Relaxed surfaces of N3Nb4P2 (P-3m1)

Miller indices refer to the conventional cell with roughly a = 3.1 Å, c = 13.8 Å. A slab's termination, or an adsorbate's site, needn't be the most stable one. Unless it was free, the lattice is the bulk crystal's, which may come from another functional.

A (0001) slab (3 N, 4 Nb and 2 P atoms), relaxed in RPBE:
9
Lattice="3.11 0 0 -1.555 2.6933 0 0 0 26.3306" pbc="T T F"
P 0 0 7.197
Nb 0 1.796 9.104
N 0 0 10.467
Nb 1.555 0.898 11.77
N 0 0 13.165
Nb 0 1.796 14.56
N 0 0 15.863
Nb 1.555 0.898 17.227
P 0 0 19.134

A (0001) slab with H added as an adsorbate (1 H, 12 N, 16 Nb and 8 P atoms), relaxed in RPBE with the first 20 atoms held:
37
Lattice="6.22 0 0 -3.11 5.3867 0 0 0 26.3306" pbc="T T F"
P 0 0 5.947
P 3.11 0 5.947
P -1.555 2.693 5.947
P 1.555 2.693 5.947
Nb 0 1.796 7.854
Nb 3.11 1.796 7.854
Nb -1.555 4.489 7.854
Nb 1.555 4.489 7.854
N 0 0 9.217
N 3.11 0 9.217
N -1.555 2.693 9.217
N 1.555 2.693 9.217
Nb 1.555 0.898 10.52
Nb 4.665 0.898 10.52
Nb 0 3.591 10.52
Nb 3.11 3.591 10.52
N 0 0 11.915
N 3.11 0 11.915
N -1.555 2.693 11.915
N 1.555 2.693 11.915
Nb 0 1.785 13.313
Nb 3.11 1.796 13.298
Nb -1.565 4.494 13.313
Nb 1.565 4.494 13.313
N 0 0 14.625
N 3.11 0.031 14.601
N 1.582 2.678 14.601
N 4.638 2.678 14.601
Nb 0 3.591 15.834
Nb 1.572 0.907 16.051
Nb 4.648 0.907 16.051
Nb 3.11 3.572 16.051
P 0 0 17.704
P -1.427 2.767 17.837
P 1.427 2.767 17.837
P 0 5.239 17.837
H 0 0 19.122

A (0001) slab with H added as an adsorbate (1 H, 12 N, 16 Nb and 8 P atoms), relaxed in RPBE with the first 20 atoms held:
37
Lattice="6.22 0 0 -3.11 5.3867 0 0 0 26.3306" pbc="T T F"
P 0 0 5.947
P 3.11 0 5.947
P -1.555 2.693 5.947
P 1.555 2.693 5.947
Nb 0 1.796 7.854
Nb 3.11 1.796 7.854
Nb -1.555 4.489 7.854
Nb 1.555 4.489 7.854
N 0 0 9.217
N 3.11 0 9.217
N -1.555 2.693 9.217
N 1.555 2.693 9.217
Nb 1.555 0.898 10.52
Nb 4.665 0.898 10.52
Nb 0 3.591 10.52
Nb 3.11 3.591 10.52
N 0 0 11.915
N 3.11 0 11.915
N -1.555 2.693 11.915
N 1.555 2.693 11.915
Nb 0.008 1.791 13.303
Nb 3.111 1.786 13.297
Nb -1.546 4.493 13.297
Nb 1.56 4.486 13.312
N 0.049 0.045 14.621
N 3.057 0.03 14.638
N 1.541 2.629 14.621
N -1.546 2.688 14.598
Nb 3.08 3.609 15.845
Nb 4.634 0.888 15.992
Nb -0.007 3.623 15.992
Nb 1.575 0.886 16.152
P 4.624 2.717 17.748
P 1.683 3.052 17.911
P 2.863 5.097 17.911
H 1.938 0.677 18.035
P 0.201 5.271 17.954

A (0001) slab with OH added as an adsorbate (1 H, 12 N, 16 Nb, 1 O and 8 P atoms), relaxed in RPBE with the first 20 atoms held:
38
Lattice="6.22 0 0 -3.11 5.3867 0 0 0 26.3306" pbc="T T F"
P 0 0 5.947
P 3.11 0 5.947
P -1.555 2.693 5.947
P 1.555 2.693 5.947
Nb 0 1.796 7.854
Nb 3.11 1.796 7.854
Nb -1.555 4.489 7.854
Nb 1.555 4.489 7.854
N 0 0 9.217
N 3.11 0 9.217
N -1.555 2.693 9.217
N 1.555 2.693 9.217
Nb 1.555 0.898 10.52
Nb 4.665 0.898 10.52
Nb 0 3.591 10.52
Nb 3.11 3.591 10.52
N 0 0 11.915
N 3.11 0 11.915
N -1.555 2.693 11.915
N 1.555 2.693 11.915
Nb -0.013 1.803 13.302
Nb 3.11 1.794 13.295
Nb -1.554 4.49 13.297
Nb 1.555 4.489 13.298
N 1.555 2.719 14.627
N 4.65 2.698 14.623
N 0.027 5.374 14.624
N 3.083 5.379 14.629
Nb 1.63 0.845 15.974
Nb 4.694 0.928 16.039
Nb -0.009 3.536 16.031
Nb 3.049 3.627 15.972
P 0.035 5.35 17.806
P 1.816 2.543 17.871
P -2.903 5.277 17.896
P -0.301 2.002 18.028
O -0.941 2.346 19.5
H -1.031 3.317 19.597

A (0001) slab (12 N, 16 Nb and 8 P atoms), relaxed in RPBE with the first 20 atoms held:
36
Lattice="6.22 0 0 -3.11 5.3867 0 0 0 26.3306" pbc="T T F"
P 0 0 5.947
P 3.11 0 5.947
P -1.555 2.693 5.947
P 1.555 2.693 5.947
Nb 0 1.796 7.854
Nb 3.11 1.796 7.854
Nb -1.555 4.489 7.854
Nb 1.555 4.489 7.854
N 0 0 9.217
N 3.11 0 9.217
N -1.555 2.693 9.217
N 1.555 2.693 9.217
Nb 1.555 0.898 10.52
Nb 4.665 0.898 10.52
Nb 0 3.591 10.52
Nb 3.11 3.591 10.52
N 0 0 11.915
N 3.11 0 11.915
N -1.555 2.693 11.915
N 1.555 2.693 11.915
Nb 0.003 1.794 13.303
Nb 3.11 1.789 13.3
Nb -1.55 4.492 13.3
Nb 1.554 4.489 13.299
N 0.003 0.023 14.615
N 3.101 0.004 14.636
N 1.536 2.678 14.615
N 4.662 2.695 14.621
Nb 3.02 3.644 15.892
Nb 4.673 0.889 16.001
Nb 0.012 3.588 16
Nb 1.59 0.878 16.116
P 0.091 5.334 17.813
P 1.803 2.702 17.911
P 3.226 5.167 17.91
P -0.266 1.949 18.007

A (0001) slab with H added as an adsorbate (1 H, 12 N, 16 Nb and 8 P atoms), relaxed in RPBE with the first 20 atoms held:
37
Lattice="6.22 0 0 -3.11 5.3867 0 0 0 26.3306" pbc="T T F"
P 0 0 5.947
P 3.11 0 5.947
P -1.555 2.693 5.947
P 1.555 2.693 5.947
Nb 0 1.796 7.854
Nb 3.11 1.796 7.854
Nb -1.555 4.489 7.854
Nb 1.555 4.489 7.854
N 0 0 9.217
N 3.11 0 9.217
N -1.555 2.693 9.217
N 1.555 2.693 9.217
Nb 1.555 0.898 10.52
Nb 4.665 0.898 10.52
Nb 0 3.591 10.52
Nb 3.11 3.591 10.52
N 0 0 11.915
N 3.11 0 11.915
N -1.555 2.693 11.915
N 1.555 2.693 11.915
Nb 0 1.795 13.291
Nb 3.11 1.785 13.299
Nb -1.546 4.495 13.299
Nb 1.547 4.493 13.299
N -0.007 0.024 14.62
N 3.096 0.008 14.64
N -1.55 2.691 14.617
N 1.53 2.687 14.62
Nb 3.049 3.626 15.878
Nb 4.718 0.919 16.017
Nb 0.008 3.535 16.016
Nb 1.569 0.89 16.131
P 0.063 5.35 17.696
P 1.778 2.741 17.893
P 3.18 5.169 17.893
P -0.314 1.977 18.088
H 0.095 5.331 19.117

A (0001) slab with OH added as an adsorbate (1 H, 12 N, 16 Nb, 1 O and 8 P atoms), relaxed in RPBE with the first 20 atoms held:
38
Lattice="6.22 0 0 -3.11 5.3867 0 0 0 26.3306" pbc="T T F"
P 0 0 5.947
P 3.11 0 5.947
P -1.555 2.693 5.947
P 1.555 2.693 5.947
Nb 0 1.796 7.854
Nb 3.11 1.796 7.854
Nb -1.555 4.489 7.854
Nb 1.555 4.489 7.854
N 0 0 9.217
N 3.11 0 9.217
N -1.555 2.693 9.217
N 1.555 2.693 9.217
Nb 1.555 0.898 10.52
Nb 4.665 0.898 10.52
Nb 0 3.591 10.52
Nb 3.11 3.591 10.52
N 0 0 11.915
N 3.11 0 11.915
N -1.555 2.693 11.915
N 1.555 2.693 11.915
Nb 0.006 1.81 13.289
Nb 3.103 1.791 13.324
Nb -1.539 4.487 13.289
Nb 1.555 4.489 13.309
N 3.102 5.382 14.52
N 1.551 2.718 14.643
N 0.019 5.371 14.644
N -1.527 2.709 14.67
Nb 1.404 0.811 15.913
Nb 4.801 0.82 15.975
Nb 3.111 3.748 15.974
Nb 0.025 3.606 16.089
O 3.149 1.818 16.859
H 3.2 1.849 17.839
P 0.014 1.584 17.931
P -1.73 4.606 17.93
P 1.467 3.21 18.241
P 0.404 5.053 18.242
